Relaxed surfaces of CsS3Pt2 (R-3m)

Miller indices refer to the conventional cell with roughly a = 7.2 Å, c = 20.9 Å. A slab's termination, or an adsorbate's site, needn't be the most stable one. Unless it was free, the lattice is the bulk crystal's, which may come from another functional.

A (0001) slab (4 Cs, 8 Pt and 12 S atoms), relaxed in r2SCAN+rVV10:
24
Lattice="7.0677 0 0 -3.5338 6.1208 0 0 0 29.207" pbc="T T F"
Cs 0 0 8.313
S 3.534 0.045 9.908
S 1.805 3.038 9.908
S 5.262 3.038 9.908
Pt 1.774 1.024 11.099
Pt 5.293 1.024 11.099
Pt 0 4.081 11.091
Pt 3.534 4.072 11.099
S 0 1.995 12.277
S -1.806 5.123 12.277
S 1.806 5.123 12.277
Cs 3.534 2.04 14.026
Cs 0 4.081 15.181
S 1.727 0.997 16.93
S 5.34 0.997 16.93
S 3.534 4.126 16.93
Pt 0 2.049 18.108
Pt 3.534 2.04 18.116
Pt -1.76 5.096 18.108
Pt 1.76 5.096 18.108
S -1.728 3.083 19.299
S 1.728 3.083 19.299
S 0 6.076 19.299
Cs 0 0 20.894
